Relaxed crystal structures

CaTe (Pm-3m), relaxed in r2SCAN+rVV10:
{"group": "Pm-3m", "cell": {"a": 3.897}, "sites": [["Ca", "1a", 0, 0, 0], ["Te", "1b", 0.5, 0.5, 0.5]]}

LiTe2 (Pa-3), no spin, relaxed in r2SCAN+rVV10:
{"group": "Pa-3", "cell": {"a": 6.906}, "sites": [["Li", "4a", 0, 0, 0], ["Te", "8c", 0.3867, 0.3867, 0.3867]]}

LiNbTe2 (P63/mmc), relaxed in r2SCAN:
{"group": "P6_3/mmc", "cell": {"a": 3.793, "c": 14.748}, "sites": [["Li", "2a", 0, 0, 0], ["Nb", "2b", 0, 0, 0.25], ["Te", "4f", "1/3", "2/3", 0.1297]]}

WMo3Te8 (R3m), relaxed in r2SCAN+rVV10:
{"group": "R3m", "cell": {"a": 7.093, "c": 21.363}, "sites": [["W", "3a", 0, 0, 0], ["Mo", "9b", 0.4996, 0.5004, 0], ["Te", "3a", 0, 0, 0.2493], ["Te", "9b", 0.4999, 0.5001, 0.2495], ["Te", "3a", 0, 0, 0.4174], ["Te", "9b", 0.4999, 0.5001, 0.4173]]}
